Relaxed surfaces of GaSn2Bi (R3m)

Miller indices refer to the conventional cell with roughly a = 4.6 Å, c = 22.5 Å. A slab's termination, or an adsorbate's site, needn't be the most stable one. Unless it was free, the lattice is the bulk crystal's, which may come from another functional.

A (01-12) slab (3 Bi, 3 Ga and 6 Sn atoms), relaxed in r2SCAN with the first 6 atoms held:
12
Lattice="4.5806 0 0 0 7.9072 0 0 0 22.9162" pbc="T T F"
Sn 0 2.524 5.477
Ga 2.29 6.717 6.731
Sn 2.29 1.464 6.874
Bi 0 5.158 6.973
Sn 2.29 1.239 9.719
Ga 0 5.274 9.748
Bi 2.29 4.012 10.725
Sn 0 7.76 10.653
Ga 2.29 3.6 13.489
Sn 0 7.875 13.525
Sn 2.29 6.253 13.854
Bi 0 2.638 14.724

A (01-12) slab with C added as an adsorbate (6 Bi, 1 C, 6 Ga and 12 Sn atoms), relaxed in r2SCAN with the first 12 atoms held:
25
Lattice="4.5806 7.9072 0 -4.5806 7.9072 0 0 0 22.9162" pbc="T T F"
Bi 0 2.645 5.709
Bi 0 10.552 5.709
Sn -2.29 6.263 6.594
Sn 2.29 6.263 6.594
Sn 0 7.885 6.906
Ga -2.29 11.515 6.946
Ga 2.29 11.515 6.946
Sn 0 15.792 6.906
Bi -2.29 3.998 9.719
Bi 2.29 3.998 9.719
Sn 0 7.781 9.779
Sn 0 15.688 9.779
Ga 0.009 5.278 10.632
Ga -0.008 13.185 10.63
Sn -2.29 9.129 10.752
Sn 2.29 9.154 10.791
C -2.284 8.718 12.822
Ga -2.278 6.9 13.302
Bi 0.058 5.455 13.41
Bi -0.04 13.366 13.409
Sn 2.302 9.689 13.629
Ga 2.299 7.068 13.687
Sn -2.281 10.299 14.173
Sn -0.27 3.095 15.241
Sn 0.291 11.003 15.237

A (01-12) slab (6 Bi, 6 Ga and 12 Sn atoms), relaxed in r2SCAN with the first 12 atoms held:
24
Lattice="4.5806 7.9072 0 -4.5806 7.9072 0 0 0 22.9162" pbc="T T F"
Bi 0 2.645 5.709
Bi 0 10.552 5.709
Sn -2.29 6.263 6.594
Sn 2.29 6.263 6.594
Sn 0 7.885 6.906
Ga -2.29 11.515 6.946
Ga 2.29 11.515 6.946
Sn 0 15.792 6.906
Bi -2.29 3.998 9.719
Bi 2.29 3.998 9.719
Sn 0 7.781 9.779
Sn 0 15.688 9.779
Ga 0 5.283 10.616
Ga -0.002 13.17 10.699
Sn -2.281 9.137 10.757
Sn 2.281 9.136 10.76
Bi -0.055 5.306 13.411
Bi -0.076 12.449 13.395
Ga -2.721 6.499 13.473
Ga 2.608 6.55 13.481
Sn -2.36 9.156 13.605
Sn 2.342 9.226 13.608
Sn 0.012 2.641 14.97
Sn 0.009 8.075 15.003
